Relaxed surfaces of Sc4Zr3O12 (R3)

Miller indices refer to the conventional cell with roughly a = 9.4 Å, c = 8.7 Å. A slab's termination, or an adsorbate's site, needn't be the most stable one. Unless it was free, the lattice is the bulk crystal's, which may come from another functional.

A (21-31) slab (48 O, 16 Sc and 12 Zr atoms), relaxed in r2SCAN with the first 36 atoms held:
76
Lattice="6.1478 0 0 -3.071 12.4247 0 0 0 25.6168" pbc="T T F"
O 4.293 7.324 10.567
O -1.987 10.377 10.613
O 0.792 5.184 10.705
O 0.989 2.054 10.756
O 4.295 3.658 10.846
Zr 2.004 7.047 11.119
Sc 2.236 3.671 11.248
Sc 5.162 1.841 11.391
Sc -1.129 5.546 11.414
Zr 2.13 10.41 11.401
Zr -1.26 12.357 11.425
Sc -0.894 8.894 11.578
O 2.85 12.349 11.746
O 3.208 1.392 11.99
O 0.203 10.853 11.959
O 2.979 5.6 12.203
O 2.768 8.641 12.248
O 0.205 7.154 12.321
O 1.936 3.465 13.296
O 5.317 1.999 13.465
O -0.964 5.053 13.511
O -1.255 12.284 13.603
O -1.058 9.154 13.654
O 2.248 10.758 13.744
Zr 3.027 1.723 14.017
Sc 0.188 10.771 14.146
Sc 6.042 0.222 14.312
Zr 3.153 5.085 14.299
Zr -0.237 7.033 14.323
Sc 3.114 8.941 14.289
Sc 0.13 3.569 14.476
O 3.874 7.024 14.644
O 1.227 5.528 14.858
O 1.16 8.492 14.888
O 4.002 0.276 15.101
O 3.792 3.316 15.146
O 3.123 1.733 7.548
O 0 0.077 7.646
O -0.039 10.57 7.72
O -0.028 3.38 7.859
O -0.005 7.267 7.959
O 3.234 9.011 8.003
Zr 1.021 12.345 8.184
Sc 1.191 9.014 8.392
Sc -2.124 10.886 8.515
Sc 1.19 1.774 8.553
Zr 0.662 5.278 8.621
Sc 4.179 7.261 8.572
Zr 4.194 3.2 8.652
O 4.78 5.275 8.892
O 2.241 3.771 9.031
O 2.23 6.642 9.09
O 2.196 0.059 9.382
O 1.931 10.929 9.394
O 4.788 1.449 9.462
O 0.897 8.755 10.391
O 1.245 1.87 15.239
O -0.14 10.597 16.171
O 3.289 9.196 16.274
O -2.988 12.169 16.337
O -0.253 6.893 16.485
O -0.074 3.866 16.573
O 3.343 5.368 16.581
Sc 1.304 5.454 16.946
Sc 3.963 7.448 17.023
Sc 4.066 3.494 17.11
Zr 0.901 8.823 17.052
Zr 1.102 12.182 17.146
Zr 0.908 1.731 17.223
Sc -1.884 10.65 17.291
O 5.016 1.645 17.737
O 2.222 0.206 17.826
O 2.193 3.183 17.792
O 2.023 7.268 17.782
O -0.943 8.905 18.011
O 1.766 10.532 18.018
